Relaxed structures from a DFT study of the reaction Ge2H6(g) → GeH3* + GeH3* (dissociative adsorption) at the two atoms of one dimer (bare Si and bare Si) on otherwise H-covered Si(001)-2×1, with one C atom in the nearest like top site that isn't bonded to the site

They can include metastable forms and reference structures, such as a clean host or a free molecule. Learned potentials proposed many of the starting structures, and made any amorphous part.

A slab (CGe2H52Si111), relaxed in r2SCAN+rVV10 with the first 64 atoms held:
166
Lattice="15.3748 0 0 0 15.3748 0 0 0 27.5" pbc="T T F"
H 1.922 0.789 6
H 5.766 0.789 6
H 9.609 0.789 6
H 13.453 0.789 6
H 1.922 3.055 6
H 5.766 3.055 6
H 9.609 3.055 6
H 13.453 3.055 6
H 1.922 4.633 6
H 5.766 4.633 6
H 9.609 4.633 6
H 13.453 4.633 6
H 1.922 6.899 6
H 5.766 6.899 6
H 9.609 6.899 6
H 13.453 6.899 6
H 1.922 8.476 6
H 5.766 8.476 6
H 9.609 8.476 6
H 13.453 8.476 6
H 1.922 10.742 6
H 5.766 10.742 6
H 9.609 10.742 6
H 13.453 10.742 6
H 1.922 12.32 6
H 5.766 12.32 6
H 9.609 12.32 6
H 13.453 12.32 6
H 1.922 14.586 6
H 5.766 14.586 6
H 9.609 14.586 6
H 13.453 14.586 6
Si 1.922 1.922 6.968
Si 5.766 1.922 6.968
Si 9.609 1.922 6.968
Si 13.453 1.922 6.968
Si 1.922 5.766 6.968
Si 5.766 5.766 6.968
Si 9.609 5.766 6.968
Si 13.453 5.766 6.968
Si 1.922 9.609 6.968
Si 5.766 9.609 6.968
Si 9.609 9.609 6.968
Si 13.453 9.609 6.968
Si 1.922 13.453 6.968
Si 5.766 13.453 6.968
Si 9.609 13.453 6.968
Si 13.453 13.453 6.968
Si 0 1.922 8.327
Si 3.844 1.922 8.327
Si 7.687 1.922 8.327
Si 11.531 1.922 8.327
Si 0 5.766 8.327
Si 3.844 5.766 8.327
Si 7.687 5.766 8.327
Si 11.531 5.766 8.327
Si 0 9.609 8.327
Si 3.844 9.609 8.327
Si 7.687 9.609 8.327
Si 11.531 9.609 8.327
Si 0 13.453 8.327
Si 3.844 13.453 8.327
Si 7.687 13.453 8.327
Si 11.531 13.453 8.327
Si 3.888 0.007 9.697
Si 11.569 -0.001 9.681
Si 15.339 0.004 9.689
Si 3.868 3.844 9.675
Si 7.648 3.842 9.67
Si 11.587 3.842 9.66
Si 15.342 3.846 9.686
Si 3.887 7.681 9.698
Si 7.649 7.69 9.68
Si 11.572 7.689 9.682
Si 15.336 7.684 9.693
Si 3.878 11.53 9.69
Si 7.651 11.532 9.686
Si 11.554 11.531 9.692
Si 15.333 11.53 9.689
Si 7.646 15.373 9.679
Si 9.626 3.831 10.892
Si 9.606 7.714 10.933
Si 9.603 15.347 10.933
Si 1.924 0.006 10.959
Si 1.922 3.846 10.96
Si 1.924 7.687 10.963
Si 1.918 11.532 10.959
Si 9.595 11.533 10.973
Si 13.446 0.012 11.138
Si 5.753 3.842 11.106
Si 13.452 3.852 11.127
Si 13.446 7.676 11.147
Si 5.771 11.53 11.138
Si 13.441 11.525 11.138
Si 5.784 0.022 11.155
Si 5.785 7.666 11.154
Si 9.629 1.909 12.193
Si 9.662 5.763 12.176
Si 1.929 1.927 12.279
Si 1.924 5.765 12.281
Si 1.918 9.611 12.279
Si 9.63 9.606 12.289
Si 1.918 13.457 12.271
Si 9.603 13.457 12.287
Si 13.438 1.947 12.538
Si 5.771 9.597 12.543
Si 13.422 9.6 12.545
Si 5.773 13.46 12.538
Si 13.442 13.459 12.528
Si 5.811 1.97 12.557
Si 5.808 5.719 12.553
Si 13.411 5.747 12.559
Si 11.377 1.951 13.747
Si 7.904 2.152 13.739
Si 7.913 5.489 13.705
Si 0.107 1.93 13.769
Si 3.751 1.934 13.77
Si 0.096 5.761 13.766
Si 3.749 5.757 13.774
Si 11.35 5.812 13.79
Si 11.402 9.522 13.816
Si 0.093 9.608 13.761
Si 3.732 9.614 13.779
Si 7.805 9.569 13.788
Si 0.102 13.46 13.763
Si 3.732 13.46 13.763
Si 7.798 13.511 13.792
Si 11.417 13.457 13.778
C 8.457 3.835 14.577
Si 8.714 7.528 14.684
Si 10.431 3.859 14.808
Si 0.719 0.006 14.983
Si 3.129 0.009 14.982
Si 10.81 0.028 14.973
Si 8.407 0.142 14.968
Si 0.714 3.848 14.995
Si 3.12 3.845 14.997
Si 0.701 7.686 14.98
Si 3.106 7.683 14.976
Si 0.699 11.533 14.978
Si 3.104 11.545 14.982
Si 8.435 11.538 14.993
Si 10.842 11.507 14.976
Si 10.998 7.653 15.259
H 8.061 3.845 15.602
H 10.649 3.83 16.285
H 5.929 6.283 16.278
H 0.19 0.004 16.38
H 3.66 0 16.378
H 7.879 0.125 16.367
H 11.348 0.056 16.366
H 0.18 3.845 16.389
H 3.659 3.848 16.392
H 8.068 7.53 16.379
H 0.185 7.687 16.381
H 3.607 7.683 16.385
H 0.174 11.535 16.376
H 7.912 11.528 16.393
H 11.348 11.533 16.382
H 3.614 11.568 16.386
H 5.526 10.009 16.555
Ge 6.763 7.14 17.221
Ge 5.817 9.257 17.841
H 7.348 6.285 18.34
H 4.539 9.037 18.635
H 6.847 10.001 18.678

A slab (CGe2H52Si111), relaxed in r2SCAN+rVV10 with the first 64 atoms held:
166
Lattice="15.3748 0 0 0 15.3748 0 0 0 27.5" pbc="T T F"
H 1.922 0.789 6
H 5.766 0.789 6
H 9.609 0.789 6
H 13.453 0.789 6
H 1.922 3.055 6
H 5.766 3.055 6
H 9.609 3.055 6
H 13.453 3.055 6
H 1.922 4.633 6
H 5.766 4.633 6
H 9.609 4.633 6
H 13.453 4.633 6
H 1.922 6.899 6
H 5.766 6.899 6
H 9.609 6.899 6
H 13.453 6.899 6
H 1.922 8.476 6
H 5.766 8.476 6
H 9.609 8.476 6
H 13.453 8.476 6
H 1.922 10.742 6
H 5.766 10.742 6
H 9.609 10.742 6
H 13.453 10.742 6
H 1.922 12.32 6
H 5.766 12.32 6
H 9.609 12.32 6
H 13.453 12.32 6
H 1.922 14.586 6
H 5.766 14.586 6
H 9.609 14.586 6
H 13.453 14.586 6
Si 1.922 1.922 6.968
Si 5.766 1.922 6.968
Si 9.609 1.922 6.968
Si 13.453 1.922 6.968
Si 1.922 5.766 6.968
Si 5.766 5.766 6.968
Si 9.609 5.766 6.968
Si 13.453 5.766 6.968
Si 1.922 9.609 6.968
Si 5.766 9.609 6.968
Si 9.609 9.609 6.968
Si 13.453 9.609 6.968
Si 1.922 13.453 6.968
Si 5.766 13.453 6.968
Si 9.609 13.453 6.968
Si 13.453 13.453 6.968
Si 0 1.922 8.327
Si 3.844 1.922 8.327
Si 7.687 1.922 8.327
Si 11.531 1.922 8.327
Si 0 5.766 8.327
Si 3.844 5.766 8.327
Si 7.687 5.766 8.327
Si 11.531 5.766 8.327
Si 0 9.609 8.327
Si 3.844 9.609 8.327
Si 7.687 9.609 8.327
Si 11.531 9.609 8.327
Si 0 13.453 8.327
Si 3.844 13.453 8.327
Si 7.687 13.453 8.327
Si 11.531 13.453 8.327
Si 3.887 0.006 9.696
Si 11.57 -0.002 9.681
Si 15.34 0.003 9.69
Si 3.864 3.843 9.675
Si 7.64 3.841 9.667
Si 11.582 3.844 9.662
Si 15.341 3.845 9.686
Si 3.887 7.68 9.698
Si 7.651 7.689 9.684
Si 11.573 7.689 9.685
Si 15.338 7.684 9.695
Si 3.877 11.531 9.688
Si 7.649 11.533 9.683
Si 11.56 11.533 9.688
Si 15.337 11.53 9.689
Si 7.644 15.373 9.678
Si 9.615 3.836 10.89
Si 9.611 7.719 10.943
Si 9.604 15.352 10.929
Si 1.924 0.002 10.962
Si 1.919 3.843 10.961
Si 1.925 7.683 10.965
Si 1.921 11.528 10.962
Si 9.599 11.548 10.957
Si 13.448 0.01 11.139
Si 5.748 3.839 11.105
Si 13.451 3.85 11.127
Si 5.768 11.531 11.135
Si 13.445 11.528 11.137
Si 5.782 0.021 11.154
Si 5.786 7.663 11.155
Si 13.447 7.677 11.152
Si 9.624 1.913 12.19
Si 9.652 5.767 12.19
Si 1.927 1.923 12.28
Si 1.926 5.761 12.282
Si 1.924 9.606 12.281
Si 9.628 9.629 12.276
Si 1.922 13.452 12.276
Si 9.605 13.464 12.281
Si 13.437 1.945 12.54
Si 5.766 9.598 12.536
Si 13.437 9.606 12.549
Si 5.771 13.46 12.536
Si 13.448 13.458 12.533
Si 5.806 1.968 12.557
Si 5.798 5.713 12.555
Si 13.42 5.744 12.562
Si 11.373 1.947 13.742
Si 7.899 2.145 13.739
Si 7.89 5.469 13.729
Si 0.106 1.926 13.77
Si 3.748 1.931 13.772
Si 0.101 5.758 13.77
Si 3.745 5.75 13.783
Si 11.357 5.772 13.791
Si 0.105 9.608 13.77
Si 3.735 9.604 13.782
Si 7.798 9.594 13.774
Si 11.405 9.569 13.803
Si 0.109 13.453 13.77
Si 3.736 13.453 13.769
Si 7.798 13.515 13.783
Si 11.418 13.464 13.775
C 8.453 3.821 14.585
Si 8.721 7.541 14.552
Si 10.422 3.84 14.821
Si 0.721 0.003 14.986
Si 3.131 0.004 14.985
Si 10.805 0.03 14.973
Si 8.404 0.139 14.967
Si 0.711 3.842 14.996
Si 3.115 3.837 15.003
Si 0.708 7.681 14.984
Si 3.113 7.677 14.988
Si 0.717 11.53 14.99
Si 3.126 11.532 14.993
Si 10.831 11.529 14.988
Si 8.424 11.551 14.994
Si 10.925 7.665 15.143
H 8.056 3.834 15.609
H 5.815 5.71 15.994
H 5.872 9.236 16.172
H 10.644 3.814 16.296
H 0.191 0.002 16.382
H 3.662 0.001 16.381
H 7.873 0.12 16.364
H 11.348 0.059 16.363
H 0.172 3.839 16.389
H 3.645 3.834 16.399
H 0.187 7.682 16.383
H 3.614 7.672 16.396
H 0.184 11.531 16.384
H 3.661 11.536 16.388
H 7.881 11.54 16.384
H 11.347 11.547 16.389
Ge 6.333 6.2 17.347
Ge 6.423 8.608 17.45
H 7.724 5.601 17.553
H 7.864 9.075 17.628
H 5.406 5.659 18.431
H 5.588 9.1 18.627

A slab (CGe2H52Si111), relaxed in r2SCAN+rVV10 with the first 64 atoms held:
166
Lattice="15.3748 0 0 0 15.3748 0 0 0 27.5" pbc="T T F"
H 1.922 0.789 6
H 5.766 0.789 6
H 9.609 0.789 6
H 13.453 0.789 6
H 1.922 3.055 6
H 5.766 3.055 6
H 9.609 3.055 6
H 13.453 3.055 6
H 1.922 4.633 6
H 5.766 4.633 6
H 9.609 4.633 6
H 13.453 4.633 6
H 1.922 6.899 6
H 5.766 6.899 6
H 9.609 6.899 6
H 13.453 6.899 6
H 1.922 8.476 6
H 5.766 8.476 6
H 9.609 8.476 6
H 13.453 8.476 6
H 1.922 10.742 6
H 5.766 10.742 6
H 9.609 10.742 6
H 13.453 10.742 6
H 1.922 12.32 6
H 5.766 12.32 6
H 9.609 12.32 6
H 13.453 12.32 6
H 1.922 14.586 6
H 5.766 14.586 6
H 9.609 14.586 6
H 13.453 14.586 6
Si 1.922 1.922 6.968
Si 5.766 1.922 6.968
Si 9.609 1.922 6.968
Si 13.453 1.922 6.968
Si 1.922 5.766 6.968
Si 5.766 5.766 6.968
Si 9.609 5.766 6.968
Si 13.453 5.766 6.968
Si 1.922 9.609 6.968
Si 5.766 9.609 6.968
Si 9.609 9.609 6.968
Si 13.453 9.609 6.968
Si 1.922 13.453 6.968
Si 5.766 13.453 6.968
Si 9.609 13.453 6.968
Si 13.453 13.453 6.968
Si 0 1.922 8.327
Si 3.844 1.922 8.327
Si 7.687 1.922 8.327
Si 11.531 1.922 8.327
Si 0 5.766 8.327
Si 3.844 5.766 8.327
Si 7.687 5.766 8.327
Si 11.531 5.766 8.327
Si 0 9.609 8.327
Si 3.844 9.609 8.327
Si 7.687 9.609 8.327
Si 11.531 9.609 8.327
Si 0 13.453 8.327
Si 3.844 13.453 8.327
Si 7.687 13.453 8.327
Si 11.531 13.453 8.327
Si 3.887 0.006 9.697
Si 15.341 0.003 9.689
Si 3.865 3.844 9.675
Si 7.641 3.842 9.668
Si 11.581 3.844 9.664
Si 15.341 3.846 9.687
Si 3.888 7.679 9.698
Si 7.652 7.688 9.684
Si 11.573 7.688 9.684
Si 15.338 7.683 9.694
Si 3.877 11.531 9.687
Si 7.65 11.534 9.682
Si 11.56 11.533 9.688
Si 15.336 11.53 9.689
Si 7.644 15.372 9.678
Si 11.569 15.373 9.681
Si 9.615 3.837 10.893
Si 9.611 7.717 10.943
Si 9.602 15.349 10.929
Si 1.925 0.003 10.961
Si 1.92 3.845 10.962
Si 1.925 7.683 10.964
Si 1.92 11.53 10.959
Si 9.599 11.547 10.957
Si 13.449 0.009 11.137
Si 5.75 3.839 11.107
Si 13.45 3.852 11.129
Si 5.769 11.533 11.132
Si 13.445 11.527 11.138
Si 5.783 0.021 11.155
Si 5.788 7.66 11.155
Si 13.447 7.676 11.152
Si 9.621 1.911 12.188
Si 9.651 5.768 12.197
Si 1.928 1.924 12.279
Si 1.928 5.762 12.285
Si 1.921 9.608 12.276
Si 9.631 9.627 12.273
Si 1.922 13.453 12.275
Si 9.604 13.461 12.284
Si 13.441 1.943 12.535
Si 5.766 9.599 12.529
Si 13.435 9.604 12.549
Si 5.773 13.46 12.537
Si 13.448 13.457 12.533
Si 5.809 1.969 12.559
Si 5.801 5.712 12.56
Si 13.419 5.747 12.566
Si 11.376 1.943 13.731
Si 7.902 2.144 13.743
Si 7.891 5.469 13.738
Si 0.107 1.927 13.77
Si 3.749 1.931 13.772
Si 0.103 5.76 13.772
Si 3.748 5.753 13.786
Si 11.354 5.782 13.801
Si 0.106 9.607 13.768
Si 3.735 9.608 13.771
Si 7.799 9.59 13.765
Si 11.403 9.56 13.804
Si 0.11 13.454 13.769
Si 3.736 13.454 13.768
Si 7.798 13.51 13.789
Si 11.418 13.461 13.776
C 8.46 3.819 14.593
Si 8.728 7.544 14.552
Si 10.433 3.833 14.814
Si 0.721 0.003 14.985
Si 3.131 0.005 14.984
Si 10.809 0.03 14.97
Si 8.407 0.137 14.969
Si 0.712 3.843 14.997
Si 3.117 3.838 15.004
Si 0.714 7.684 14.985
Si 3.121 7.685 14.985
Si 0.718 11.53 14.987
Si 3.127 11.532 14.988
Si 8.425 11.54 14.997
Si 10.832 11.523 14.986
Si 10.934 7.669 15.177
H 8.069 3.828 15.62
H 10.674 3.773 16.284
H 0.192 0.003 16.381
H 3.663 0 16.38
H 7.88 0.121 16.368
H 11.354 0.064 16.36
H 0.174 3.839 16.39
H 3.647 3.832 16.4
H 0.19 7.687 16.383
H 3.634 7.699 16.387
H 6.606 7.944 16.425
H 0.186 11.531 16.383
H 3.663 11.531 16.382
H 7.886 11.513 16.389
H 11.347 11.542 16.387
H 5.856 5.596 16.483
Ge 6.402 6.735 17.345
H 9.359 5.335 17.495
Ge 8.448 6.108 18.438
H 5.35 7.108 18.385
H 9.178 7.35 18.928
H 8.111 5.221 19.632

A slab (CH46Si111), relaxed in r2SCAN+rVV10 with the first 64 atoms held:
158
Lattice="15.3748 0 0 0 15.3748 0 0 0 27.5" pbc="T T F"
H 1.922 0.789 6
H 5.766 0.789 6
H 9.609 0.789 6
H 13.453 0.789 6
H 1.922 3.055 6
H 5.766 3.055 6
H 9.609 3.055 6
H 13.453 3.055 6
H 1.922 4.633 6
H 5.766 4.633 6
H 9.609 4.633 6
H 13.453 4.633 6
H 1.922 6.899 6
H 5.766 6.899 6
H 9.609 6.899 6
H 13.453 6.899 6
H 1.922 8.476 6
H 5.766 8.476 6
H 9.609 8.476 6
H 13.453 8.476 6
H 1.922 10.742 6
H 5.766 10.742 6
H 9.609 10.742 6
H 13.453 10.742 6
H 1.922 12.32 6
H 5.766 12.32 6
H 9.609 12.32 6
H 13.453 12.32 6
H 1.922 14.586 6
H 5.766 14.586 6
H 9.609 14.586 6
H 13.453 14.586 6
Si 1.922 1.922 6.968
Si 5.766 1.922 6.968
Si 9.609 1.922 6.968
Si 13.453 1.922 6.968
Si 1.922 5.766 6.968
Si 5.766 5.766 6.968
Si 9.609 5.766 6.968
Si 13.453 5.766 6.968
Si 1.922 9.609 6.968
Si 5.766 9.609 6.968
Si 9.609 9.609 6.968
Si 13.453 9.609 6.968
Si 1.922 13.453 6.968
Si 5.766 13.453 6.968
Si 9.609 13.453 6.968
Si 13.453 13.453 6.968
Si 0 1.922 8.327
Si 3.844 1.922 8.327
Si 7.687 1.922 8.327
Si 11.531 1.922 8.327
Si 0 5.766 8.327
Si 3.844 5.766 8.327
Si 7.687 5.766 8.327
Si 11.531 5.766 8.327
Si 0 9.609 8.327
Si 3.844 9.609 8.327
Si 7.687 9.609 8.327
Si 11.531 9.609 8.327
Si 0 13.453 8.327
Si 3.844 13.453 8.327
Si 7.687 13.453 8.327
Si 11.531 13.453 8.327
Si 3.887 0.006 9.696
Si 15.34 0.003 9.69
Si 3.865 3.843 9.675
Si 7.642 3.841 9.666
Si 11.582 3.844 9.663
Si 15.341 3.846 9.686
Si 3.888 7.68 9.698
Si 7.653 7.689 9.684
Si 11.572 7.689 9.686
Si 15.336 7.683 9.694
Si 3.876 11.531 9.687
Si 7.65 11.534 9.681
Si 11.558 11.532 9.689
Si 15.335 11.53 9.689
Si 7.645 15.373 9.678
Si 11.57 15.373 9.681
Si 9.616 3.836 10.891
Si 9.61 7.718 10.946
Si 9.603 15.35 10.931
Si 1.925 0.003 10.961
Si 1.92 3.844 10.961
Si 1.924 7.684 10.962
Si 1.919 11.53 10.959
Si 9.597 11.544 10.959
Si 13.448 0.01 11.139
Si 5.75 3.838 11.103
Si 13.452 3.851 11.129
Si 5.769 11.533 11.131
Si 13.445 11.526 11.139
Si 5.783 0.021 11.153
Si 5.789 7.662 11.155
Si 13.446 7.677 11.153
Si 9.625 1.912 12.189
Si 9.648 5.766 12.195
Si 1.928 1.924 12.279
Si 1.925 5.762 12.281
Si 1.92 9.608 12.276
Si 9.624 9.625 12.283
Si 1.922 13.453 12.274
Si 9.604 13.461 12.283
Si 13.44 1.945 12.54
Si 5.767 9.602 12.531
Si 5.773 13.46 12.536
Si 13.449 13.457 12.534
Si 5.809 1.968 12.556
Si 5.801 5.71 12.554
Si 13.423 5.745 12.566
Si 13.438 9.604 12.553
Si 11.375 1.945 13.741
Si 7.901 2.143 13.74
Si 7.889 5.468 13.737
Si 0.109 1.927 13.771
Si 3.75 1.931 13.77
Si 0.106 5.761 13.775
Si 3.747 5.752 13.774
Si 11.356 5.772 13.794
Si 0.109 9.606 13.773
Si 3.735 9.608 13.769
Si 7.791 9.597 13.782
Si 11.405 9.567 13.807
Si 0.11 13.454 13.77
Si 3.736 13.454 13.767
Si 7.798 13.514 13.787
Si 11.417 13.462 13.775
C 8.455 3.818 14.591
Si 8.712 7.545 14.558
Si 10.425 3.837 14.822
Si 0.722 0.003 14.986
Si 3.133 0.005 14.983
Si 10.807 0.028 14.972
Si 8.405 0.138 14.967
Si 0.717 3.843 14.998
Si 3.122 3.84 14.998
Si 0.726 7.683 14.991
Si 3.136 7.681 14.986
Si 0.72 11.53 14.988
Si 3.128 11.532 14.987
Si 10.83 11.529 14.991
Si 8.423 11.552 15.002
Si 10.916 7.663 15.143
H 8.061 3.823 15.616
H 10.651 3.809 16.296
H 0.193 0.003 16.382
H 3.665 0.001 16.379
H 7.875 0.121 16.365
H 11.35 0.058 16.363
H 0.181 3.839 16.391
H 3.662 3.841 16.391
H 0.201 7.685 16.388
H 3.671 7.687 16.38
H 0.188 11.532 16.384
H 3.665 11.532 16.38
H 7.887 11.534 16.395
H 11.348 11.55 16.391

A slab (CGe2H52Si111), relaxed in r2SCAN+rVV10 with the first 64 atoms held:
166
Lattice="15.3748 0 0 0 15.3748 0 0 0 27.5" pbc="T T F"
H 1.922 0.789 6
H 5.766 0.789 6
H 9.609 0.789 6
H 13.453 0.789 6
H 1.922 3.055 6
H 5.766 3.055 6
H 9.609 3.055 6
H 13.453 3.055 6
H 1.922 4.633 6
H 5.766 4.633 6
H 9.609 4.633 6
H 13.453 4.633 6
H 1.922 6.899 6
H 5.766 6.899 6
H 9.609 6.899 6
H 13.453 6.899 6
H 1.922 8.476 6
H 5.766 8.476 6
H 9.609 8.476 6
H 13.453 8.476 6
H 1.922 10.742 6
H 5.766 10.742 6
H 9.609 10.742 6
H 13.453 10.742 6
H 1.922 12.32 6
H 5.766 12.32 6
H 9.609 12.32 6
H 13.453 12.32 6
H 1.922 14.586 6
H 5.766 14.586 6
H 9.609 14.586 6
H 13.453 14.586 6
Si 1.922 1.922 6.968
Si 5.766 1.922 6.968
Si 9.609 1.922 6.968
Si 13.453 1.922 6.968
Si 1.922 5.766 6.968
Si 5.766 5.766 6.968
Si 9.609 5.766 6.968
Si 13.453 5.766 6.968
Si 1.922 9.609 6.968
Si 5.766 9.609 6.968
Si 9.609 9.609 6.968
Si 13.453 9.609 6.968
Si 1.922 13.453 6.968
Si 5.766 13.453 6.968
Si 9.609 13.453 6.968
Si 13.453 13.453 6.968
Si 0 1.922 8.327
Si 3.844 1.922 8.327
Si 7.687 1.922 8.327
Si 11.531 1.922 8.327
Si 0 5.766 8.327
Si 3.844 5.766 8.327
Si 7.687 5.766 8.327
Si 11.531 5.766 8.327
Si 0 9.609 8.327
Si 3.844 9.609 8.327
Si 7.687 9.609 8.327
Si 11.531 9.609 8.327
Si 0 13.453 8.327
Si 3.844 13.453 8.327
Si 7.687 13.453 8.327
Si 11.531 13.453 8.327
Si 3.886 0.007 9.696
Si 11.567 -0.001 9.683
Si 15.338 0.003 9.692
Si 3.868 3.844 9.674
Si 7.651 3.843 9.673
Si 11.586 3.843 9.662
Si 15.347 3.844 9.683
Si 3.886 7.681 9.696
Si 7.644 7.69 9.678
Si 11.568 7.689 9.682
Si 15.338 7.684 9.692
Si 3.878 11.531 9.688
Si 7.653 11.531 9.687
Si 11.556 11.531 9.692
Si 15.338 11.531 9.687
Si 7.644 15.373 9.679
Si 9.63 3.839 10.902
Si 9.601 7.713 10.932
Si 9.601 15.35 10.935
Si 1.923 0.003 10.961
Si 1.923 3.844 10.96
Si 1.924 7.684 10.963
Si 1.92 11.531 10.959
Si 9.599 11.533 10.974
Si 13.444 0.01 11.143
Si 5.753 3.843 11.104
Si 13.458 3.844 11.12
Si 13.445 7.678 11.142
Si 5.77 11.531 11.135
Si 13.447 11.531 11.133
Si 5.781 0.023 11.154
Si 5.781 7.665 11.153
Si 9.62 1.912 12.198
Si 9.621 5.77 12.188
Si 1.926 1.925 12.28
Si 1.926 5.763 12.281
Si 1.921 9.608 12.276
Si 9.6 9.605 12.284
Si 1.92 13.454 12.275
Si 9.598 13.459 12.289
Si 13.435 1.946 12.544
Si 13.436 5.742 12.544
Si 5.77 9.6 12.534
Si 13.445 9.606 12.537
Si 5.769 13.462 12.535
Si 13.444 13.456 12.538
Si 5.805 1.972 12.554
Si 5.804 5.716 12.552
Si 7.892 2.162 13.743
Si 7.895 5.526 13.73
Si 11.365 5.74 13.741
Si 0.107 1.928 13.772
Si 3.748 1.933 13.77
Si 11.369 1.947 13.751
Si 0.105 5.76 13.774
Si 3.749 5.755 13.771
Si 0.108 9.608 13.771
Si 3.736 9.608 13.769
Si 7.794 9.55 13.785
Si 11.41 9.599 13.778
Si 0.108 13.455 13.771
Si 3.734 13.455 13.767
Si 7.79 13.514 13.791
Si 11.41 13.462 13.783
C 8.436 3.847 14.584
Si 10.403 3.846 14.813
Si 0.721 0.004 14.986
Si 3.131 0.006 14.984
Si 10.797 0.029 14.98
Si 8.394 0.147 14.969
Si 0.717 3.844 14.998
Si 3.122 3.844 14.997
Si 8.395 7.54 14.961
Si 0.724 7.684 14.984
Si 3.13 7.681 14.981
Si 10.798 7.655 14.976
Si 0.719 11.531 14.989
Si 3.128 11.531 14.987
Si 8.389 11.53 14.992
Si 10.8 11.53 14.993
H 8.044 3.851 15.611
H 10.644 3.849 16.286
H 0.191 0.003 16.382
H 3.663 0.002 16.379
H 7.867 0.126 16.367
H 11.337 0.055 16.372
H 0.178 3.843 16.391
H 3.661 3.844 16.391
H 0.21 7.687 16.386
H 3.645 7.686 16.382
H 0.185 11.53 16.384
H 3.663 11.532 16.381
H 7.869 11.527 16.393
H 11.33 11.534 16.388
H 13.164 7.227 17.135
Ge 7.558 7.562 17.185
Ge 11.676 7.571 17.18
H 6.068 7.9 17.194
H 7.737 6.193 17.84
H 11.512 8.909 17.896
H 10.962 6.497 17.999
H 8.292 8.595 18.037

A slab (CGe2H52Si111), relaxed in r2SCAN+rVV10 with the first 64 atoms held:
166
Lattice="15.3748 0 0 0 15.3748 0 0 0 27.5" pbc="T T F"
H 1.922 0.789 6
H 5.766 0.789 6
H 9.609 0.789 6
H 13.453 0.789 6
H 1.922 3.055 6
H 5.766 3.055 6
H 9.609 3.055 6
H 13.453 3.055 6
H 1.922 4.633 6
H 5.766 4.633 6
H 9.609 4.633 6
H 13.453 4.633 6
H 1.922 6.899 6
H 5.766 6.899 6
H 9.609 6.899 6
H 13.453 6.899 6
H 1.922 8.476 6
H 5.766 8.476 6
H 9.609 8.476 6
H 13.453 8.476 6
H 1.922 10.742 6
H 5.766 10.742 6
H 9.609 10.742 6
H 13.453 10.742 6
H 1.922 12.32 6
H 5.766 12.32 6
H 9.609 12.32 6
H 13.453 12.32 6
H 1.922 14.586 6
H 5.766 14.586 6
H 9.609 14.586 6
H 13.453 14.586 6
Si 1.922 1.922 6.968
Si 5.766 1.922 6.968
Si 9.609 1.922 6.968
Si 13.453 1.922 6.968
Si 1.922 5.766 6.968
Si 5.766 5.766 6.968
Si 9.609 5.766 6.968
Si 13.453 5.766 6.968
Si 1.922 9.609 6.968
Si 5.766 9.609 6.968
Si 9.609 9.609 6.968
Si 13.453 9.609 6.968
Si 1.922 13.453 6.968
Si 5.766 13.453 6.968
Si 9.609 13.453 6.968
Si 13.453 13.453 6.968
Si 0 1.922 8.327
Si 3.844 1.922 8.327
Si 7.687 1.922 8.327
Si 11.531 1.922 8.327
Si 0 5.766 8.327
Si 3.844 5.766 8.327
Si 7.687 5.766 8.327
Si 11.531 5.766 8.327
Si 0 9.609 8.327
Si 3.844 9.609 8.327
Si 7.687 9.609 8.327
Si 11.531 9.609 8.327
Si 0 13.453 8.327
Si 3.844 13.453 8.327
Si 7.687 13.453 8.327
Si 11.531 13.453 8.327
Si 3.887 0.007 9.696
Si 11.567 -0.001 9.683
Si 15.338 0.003 9.692
Si 3.87 3.844 9.675
Si 7.65 3.843 9.673
Si 11.586 3.843 9.661
Si 15.348 3.844 9.683
Si 3.886 7.681 9.696
Si 7.642 7.69 9.677
Si 11.568 7.689 9.682
Si 15.339 7.684 9.691
Si 3.879 11.531 9.689
Si 7.652 11.532 9.687
Si 11.555 11.531 9.692
Si 15.338 11.531 9.687
Si 7.644 15.373 9.679
Si 9.629 3.838 10.901
Si 9.6 7.713 10.929
Si 9.601 15.35 10.936
Si 1.924 0.003 10.961
Si 1.924 3.844 10.961
Si 1.923 7.684 10.963
Si 1.92 11.53 10.96
Si 9.598 11.534 10.974
Si 13.445 0.01 11.143
Si 5.753 3.845 11.106
Si 13.459 3.842 11.118
Si 13.445 7.678 11.14
Si 5.77 11.53 11.137
Si 13.447 11.533 11.132
Si 5.782 0.023 11.154
Si 5.781 7.665 11.154
Si 9.622 1.913 12.199
Si 9.62 5.771 12.184
Si 1.927 1.925 12.28
Si 1.927 5.763 12.282
Si 1.919 9.608 12.277
Si 9.596 9.605 12.282
Si 1.92 13.454 12.275
Si 9.599 13.459 12.29
Si 13.436 1.946 12.544
Si 13.437 5.741 12.539
Si 5.77 9.597 12.539
Si 13.445 9.607 12.534
Si 5.77 13.462 12.535
Si 13.444 13.456 12.538
Si 5.806 1.972 12.555
Si 5.806 5.719 12.557
Si 7.894 2.163 13.744
Si 7.9 5.528 13.733
Si 11.366 5.742 13.732
Si 0.107 1.928 13.772
Si 3.748 1.933 13.771
Si 11.371 1.948 13.753
Si 0.104 5.758 13.771
Si 3.748 5.756 13.775
Si 7.796 9.546 13.79
Si 0.105 9.608 13.771
Si 3.733 9.606 13.771
Si 11.408 9.599 13.769
Si 0.108 13.454 13.771
Si 3.734 13.455 13.768
Si 7.79 13.514 13.791
Si 11.411 13.462 13.784
C 8.44 3.848 14.585
Si 10.407 3.85 14.812
Si 0.721 0.004 14.986
Si 3.131 0.006 14.984
Si 10.798 0.03 14.981
Si 8.395 0.147 14.969
Si 0.716 3.844 14.998
Si 3.121 3.844 14.999
Si 8.41 7.538 14.97
Si 0.713 7.683 14.985
Si 3.121 7.682 14.986
Si 10.817 7.656 14.975
Si 0.717 11.531 14.989
Si 3.126 11.531 14.988
Si 8.391 11.53 14.992
Si 10.801 11.526 14.99
H 8.049 3.852 15.612
H 10.649 3.863 16.285
H 0.191 0.004 16.382
H 3.662 0.001 16.38
H 7.868 0.126 16.368
H 11.338 0.056 16.373
H 0.176 3.844 16.39
H 3.659 3.843 16.392
H 0.185 7.682 16.382
H 3.634 7.688 16.388
H 0.182 11.53 16.384
H 3.661 11.532 16.382
H 7.873 11.531 16.393
H 11.331 11.52 16.387
Ge 11.845 7.59 17.124
Ge 7.56 7.529 17.187
H 6.033 7.55 17.163
H 12.685 6.32 17.261
H 12.773 8.792 17.295
H 8.003 6.263 17.92
H 8.049 8.737 17.981
H 10.825 7.611 18.259
